Relaxed point defects in Cs2SeS (P21/c)

Each is one defect in a periodic cell, named by the atoms that it adds and removes. Nearby atoms may have rearranged, and its site needn't be the most stable one. Unless it was free, the lattice is the bulk crystal's, which may come from another functional.

One interstitial H atom (Cs24HS12Se12, charge +1), loosely relaxed in r2SCAN+rVV10:
49
Lattice="-8.5838 5.9839 -0.4045 -1.795 0 12.196 8.5838 11.9679 0.4045" pbc="T T T"
Se -5.728 5.675 0.385
Se 2.912 11.699 0.787
H 2.169 4.839 1.314
Cs -0.318 1.172 1.518
Cs -0.259 7.326 1.477
Cs -3.952 2.839 1.699
Cs -4.099 8.753 1.68
S 1.512 10.156 1.722
Cs -0.084 13.225 1.668
S 1.405 16.181 1.771
S 1.166 4.16 1.91
Cs 4.909 9.11 2.118
Cs -5.561 5.785 4.032
S -2.391 1.234 4.343
S -2.371 7.271 4.258
S -2.294 13.244 4.34
Cs 3.084 5.874 4.396
Cs 2.999 11.793 4.458
Cs -0.705 10.257 4.594
Cs -0.796 4.304 4.72
Cs -0.683 16.292 4.692
Se -3.859 2.688 5.321
Se -3.821 8.714 5.281
Se 4.801 8.672 5.761
Se -6.633 9.296 6.453
Se 1.981 9.252 6.859
Se 1.945 15.237 6.91
Cs -1.144 1.656 7.543
Cs -1.145 7.676 7.526
Cs -1.141 13.63 7.603
Cs -4.849 6.138 7.739
S 0.507 10.715 7.812
Cs -5.005 12.144 7.818
S 0.457 4.698 7.908
S 0.484 16.67 7.932
Cs 3.732 12.193 8.143
Cs -6.54 8.943 10.006
S -3.145 1.699 10.425
S -3.233 7.77 10.434
Cs 2.211 9.349 10.463
Cs 2.225 15.162 10.527
Cs -1.611 4.685 10.716
Cs -1.365 10.57 10.673
S -3.395 13.625 10.711
Cs -1.581 16.597 10.745
Se -4.676 6.297 11.423
Se -4.469 11.843 11.514
Se 3.906 12.276 11.792
Se 1.856 6.278 12.34

One interstitial H atom (Cs24HS12Se12, charge -1), relaxed in r2SCAN+rVV10:
49
Lattice="-8.5838 5.9839 -0.4045 -1.795 0 12.196 8.5838 11.9679 0.4045" pbc="T T T"
Se -5.702 5.686 0.427
Se 3.131 6.051 0.566
Se 2.903 11.666 0.831
Cs -0.194 13.271 1.368
Cs -0.417 0.96 1.516
H 1.787 4.698 1.519
Cs -0.139 7.251 1.475
Cs -3.825 2.858 1.688
Cs -4.233 8.866 1.691
S 1.404 10.261 1.838
S 1.514 16.105 1.785
Cs 4.661 8.812 2.014
S 0.85 3.879 2.209
Cs -5.583 5.866 4.03
S -2.309 13.219 4.219
Cs 2.967 5.868 4.298
S -2.395 7.317 4.269
S -2.364 1.219 4.438
Cs 3.026 11.784 4.421
Cs -0.697 10.276 4.575
Cs -0.677 16.257 4.609
Cs -0.862 4.371 4.941
Se -3.83 8.753 5.324
Se -3.844 2.702 5.359
Se 4.821 8.678 5.633
Se -6.618 9.347 6.534
Se 2.005 9.216 6.808
Se 2.032 15.292 6.886
Cs -0.981 13.634 7.365
Cs -1.125 7.683 7.537
Cs -1.108 1.721 7.66
Cs -4.706 12.198 7.683
Cs -4.904 6.248 7.805
S 0.553 10.673 7.798
S 0.533 16.745 7.835
S 0.534 4.762 8.047
Cs 3.762 12.074 8.155
Cs -6.122 9.42 10.13
S -2.69 13.612 10.155
S -3.264 1.721 10.439
S -3.096 7.623 10.391
Cs 2.142 9.017 10.496
Cs 2.124 15.134 10.529
Cs -1.482 10.576 10.739
Cs -1.532 16.682 10.689
Cs -1.488 4.588 10.949
Se -4.516 12.509 11.243
Se -4.674 6.315 11.409
Se 3.828 12.202 11.739

One interstitial H atom (Cs24HS12Se12, atomic moments summing to 0.6 μB), relaxed in r2SCAN+rVV10:
49
Lattice="-8.5838 5.9839 -0.4045 -1.795 0 12.196 8.5838 11.9679 0.4045" pbc="T T T"
Se 3.236 6.179 0.331
Se -5.7 5.697 0.412
Se 2.913 11.675 0.822
H 1.949 4.751 1.394
Cs -0.373 1.054 1.517
Cs -0.161 7.276 1.452
Cs -0.162 13.269 1.488
Cs -3.902 2.835 1.689
Cs -4.098 8.852 1.653
S 1.441 10.242 1.822
S 1.474 16.147 1.776
S 1.027 3.982 2.078
Cs 4.741 8.92 2.072
Cs -5.56 5.835 4.019
S -2.363 7.311 4.238
Cs 3.04 5.855 4.344
S -2.295 13.22 4.288
S -2.364 1.229 4.393
Cs 3.039 11.783 4.446
Cs -0.683 10.279 4.617
Cs -0.68 16.257 4.65
Cs -0.83 4.343 4.812
Se -3.859 2.682 5.34
Se -3.814 8.734 5.285
Se 4.811 8.661 5.698
Se -6.628 9.31 6.479
Se 2.01 9.233 6.854
Se 1.992 15.254 6.892
Cs -1.125 7.675 7.536
Cs -1.08 13.618 7.522
Cs -1.117 1.678 7.599
Cs -4.884 6.182 7.772
Cs -4.852 12.155 7.758
S 0.55 10.678 7.853
S 0.507 16.693 7.871
S 0.497 4.718 7.961
Cs 3.742 12.139 8.163
Cs -6.331 9.192 10.073
S -3.221 1.724 10.437
S -3.169 7.698 10.399
S -3.028 13.661 10.375
Cs 2.283 9.16 10.477
Cs 2.171 15.156 10.538
Cs -1.444 10.587 10.743
Cs -1.532 16.671 10.712
Cs -1.558 4.642 10.82
Se -4.681 6.311 11.41
Se -4.594 12.228 11.424
Se 3.863 12.236 11.763
